Relaxed point defects in ScCCo3 (Pm-3m)

Each is one defect in a periodic cell, named by the atoms that it adds and removes. Nearby atoms may have rearranged, and its site needn't be the most stable one. Unless it was free, the lattice is the bulk crystal's, which may come from another functional.

Cu in place of one Sc atom (C12Co36CuSc11, net moment 37.5 μB), relaxed in r2SCAN:
60
Lattice="3.8323 7.6646 3.8323 3.8323 3.8323 -7.6646 -7.6646 3.8323 3.8323" pbc="T T T"
Co 1.929 3.832 -5.762
C 1.919 5.741 -5.755
Co 3.831 5.734 -5.766
Co 1.916 1.916 -3.832
Sc 0 3.832 -3.832
Co 1.923 5.744 -3.836
Co -1.931 5.763 -3.833
Sc -0.001 7.662 -3.835
Sc 3.842 7.665 -3.842
Co 5.766 9.595 -3.831
Co 0.001 1.901 -1.901
Co -1.916 3.832 -1.916
Co 1.909 3.827 -1.909
C 1.913 5.745 -1.916
Co 3.832 5.748 -1.916
Co -3.833 5.763 -1.931
C -1.925 5.753 -1.925
Co -0.005 5.754 -1.921
Co -1.932 7.665 -1.932
Co 1.917 7.665 -1.917
C -1.924 9.576 -1.924
Co -0.004 9.576 -1.919
C 1.916 9.584 -1.913
Co 3.836 9.586 -1.923
C 5.755 9.589 -1.919
Co 1.909 11.502 -1.909
Cu 0 0 0
Co -1.901 1.901 0.001
Sc -3.832 3.832 0
Sc -0.001 3.834 -0.001
Co -1.921 5.754 -0.005
Co 1.919 5.753 0.004
Sc -3.835 7.662 -0.001
Sc 0 7.665 0
Sc 3.835 7.667 0.001
Co -1.919 9.576 -0.004
Co 1.921 9.576 0.005
Sc 0.001 11.496 0.001
Co -3.832 1.916 1.916
Co -5.762 3.832 1.929
Co -1.909 3.827 1.909
Co 1.916 3.832 1.916
C -5.755 5.741 1.919
Co -3.836 5.744 1.923
C -1.916 5.745 1.913
Co 0.004 5.753 1.919
C 1.924 5.753 1.924
Co -1.917 7.665 1.917
Co 1.932 7.665 1.932
C -1.913 9.584 1.916
Co 0.005 9.576 1.921
C 1.925 9.577 1.925
Co -1.909 11.502 1.909
Co -5.766 5.734 3.831
Co -1.916 5.748 3.832
Sc -3.842 7.665 3.842
Sc 0.001 7.667 3.835
Co -1.923 9.586 3.836
Co -3.831 9.595 5.766
C -1.919 9.589 5.755

Cu in place of one Co atom (C12Co35CuSc12, net moment 38.3 μB), relaxed in r2SCAN:
60
Lattice="3.8323 7.6646 3.8323 3.8323 3.8323 -7.6646 -7.6646 3.8323 3.8323" pbc="T T T"
Co 1.941 3.836 -5.746
C 1.881 5.75 -5.748
Cu 3.836 5.751 -5.747
Sc 0.011 3.838 -3.829
Co 1.941 5.754 -3.833
Sc 0.004 7.667 -3.831
Sc 3.838 7.716 -3.779
Co 5.752 9.583 -3.831
Co 0.004 1.918 -1.915
Co 1.921 3.835 -1.915
C -1.906 5.748 -1.915
Co -3.823 5.75 -1.915
Co 0.006 5.769 -1.93
C 1.92 5.752 -1.913
Co -1.929 7.668 -1.919
Co 1.921 7.669 -1.906
C -1.872 9.583 -1.913
Co 0.032 9.583 -1.915
C 1.942 9.584 -1.914
Co 3.85 9.602 -1.903
C 5.76 9.58 -1.914
Co 1.921 11.499 -1.915
Co -1.894 1.918 0.002
Sc -3.822 3.831 0.002
Sc 0.002 3.883 -0.049
Co -5.741 5.741 0.003
Co -1.912 5.75 0.001
Co 1.917 5.761 0
Sc -0.002 7.67 0.001
Sc 3.836 7.667 0.002
Co -1.931 9.583 0.001
Co 1.922 9.586 0.001
Sc -0.002 11.496 0
Co 1.918 13.405 0
Sc -3.826 7.618 0.051
Co -1.894 3.833 1.922
Co 1.899 3.833 1.916
C -5.745 5.75 1.916
Co -3.83 5.733 1.933
C -1.918 5.753 1.918
Co -0.001 5.751 1.918
C 1.913 5.754 1.917
Co -1.91 7.667 1.931
Co 1.914 7.667 1.907
Co -3.828 9.583 1.917
C -1.909 9.583 1.921
Co 0.004 9.583 1.918
C 1.917 9.583 1.914
Co -1.906 11.499 1.929
Co 1.918 11.5 1.904
Co -5.764 5.747 3.836
Co -1.91 5.761 3.836
Sc -3.834 7.663 3.832
Sc 0.01 7.67 3.835
Co -1.914 9.58 3.835
Co -3.842 9.565 5.738
C -1.933 9.582 5.75
Co -1.913 11.497 5.741
Co -0.024 9.583 5.751
Sc -3.83 11.451 7.615

Cu in place of one C atom (C11Co36CuSc12, net moment 34.6 μB), relaxed in r2SCAN:
60
Lattice="3.8323 7.6646 3.8323 3.8323 3.8323 -7.6646 -7.6646 3.8323 3.8323" pbc="T T T"
C 1.883 5.733 -5.765
Co 3.731 5.699 -5.813
Sc 3.928 7.597 -3.901
Co 2.031 9.539 -3.866
Co 5.753 9.596 -3.85
Sc 0.015 3.827 -3.838
Co 1.924 5.73 -3.848
Sc -0.016 7.644 -3.849
Co 0.372 9.406 -2.085
Co -1.977 7.58 -1.98
Co 2.035 7.622 -1.958
Co 1.903 3.819 -1.918
C 1.911 5.724 -1.943
C -1.888 5.752 -1.891
Co 0.008 5.756 -1.942
C 2.146 9.566 -1.924
Co 3.965 9.565 -1.925
C 5.838 9.56 -1.943
Co 1.945 11.482 -1.906
Co 5.749 11.479 -1.92
Co 3.818 13.402 -1.91
Cu -1.661 9.841 -1.665
Sc -0.065 7.758 -0.067
Sc -0.092 11.405 -0.095
Sc -0.003 0.012 -0.005
Sc -3.835 3.827 0.013
Sc -0.027 3.827 -0.03
Co -1.939 5.756 0.005
Co 1.873 5.86 -0.046
Sc -3.846 7.644 -0.019
Sc 3.85 7.678 0.017
Co 1.942 9.593 -0.012
Co 1.888 13.367 0.029
Co -2.083 9.408 0.368
Co 1.735 4.202 1.734
Co -1.915 3.819 1.9
C -5.762 5.733 1.88
Co -3.846 5.729 1.921
C -1.94 5.724 1.909
Co -0.044 5.861 1.871
C 1.902 5.975 1.9
Co 1.894 7.794 1.891
Co -0.01 9.593 1.939
Co 3.818 9.593 1.897
C 1.9 9.666 1.898
Co -1.903 11.482 1.943
Co 1.875 11.527 1.872
Co 0.032 13.367 1.886
Co -1.956 7.623 2.032
Co -3.864 9.539 2.029
C -1.922 9.566 2.143
Co -5.81 5.699 3.728
Sc 0.019 7.678 3.848
Co 1.899 9.593 3.815
Co -1.907 13.402 3.815
Sc -3.899 7.597 3.926
Co -1.922 9.564 3.962
Co -1.918 11.479 5.747
Co -3.848 9.596 5.75
C -1.94 9.56 5.835
